Cubic WAlF6 from first principles

This crystal was derived from MoAlF6 (Fm-3m; itself a constructed crystal) by replacing Mo by W.

r2SCAN: meta-GGA DFT (VASP), gave the structure
PBEsol: plane-wave DFT (GPAW), relaxed for itself
MACE-MPA-0: machine-learned potential, relaxed for itself

Computing times, on virtual CPUs of a shared AMD EPYC server
Method | k-points | One run
r2SCAN (VASP) | 9×9×9 | not given
PBEsol (GPAW) | 9×9×9 | 2.3 min on 2 CPUs
rMGGAC (VASP) | 9×9×9 | not given
SCAN (VASP) | 9×9×9 | not given
MACE-MPA-0 | n/a | under 1 s on 1 CPU
One run is the wall time to compute the 8-atom cell from scratch, at fixed geometry with those k-points, plus any analysis of its bands, orbitals and charges, which differs between methods.

A machine-learned potential finds that this structure, once disturbed, distorts and gains at least 9 meV per atom. The density of states is a broadened average over interpolated bands, and can be 20% or more from the value at the Fermi level itself.

The crystal is cubic (Fm-3m). Its primitive cell in extended XYZ format, in Å:
8
Lattice="0 3.8483 3.8483 3.8483 0 3.8483 3.8483 3.8483 0" pbc="T T T"
F 1.795 3.848 3.848
F 5.902 3.848 3.848
F 3.848 1.795 3.848
F 3.848 5.902 3.848
F 3.848 3.848 1.795
F 3.848 3.848 5.902
Al 0 0 0
W 3.848 3.848 3.848

At 0 K, MACE-MPA-0 finds a vibration that is very soft or unstable.

Property | Method and value
Formation energy (eV/atom) | r2SCAN gives −2.741, PBEsol gives −2.469
Volume per atom (Å³) | r2SCAN gives 14.25, PBEsol gives 14.25, MACE-MPA-0 gives 15.30
Bulk modulus (GPa) | MACE-MPA-0 gives 103
Density of states at E_F (states/eV per atom) | r2SCAN gives 1.81, PBEsol gives 1.76

It has no band gap in r2SCAN, and the states at the Fermi level are mainly W d. The hybrid HSE06 in the program VASP has no result, as it failed a test of convergence.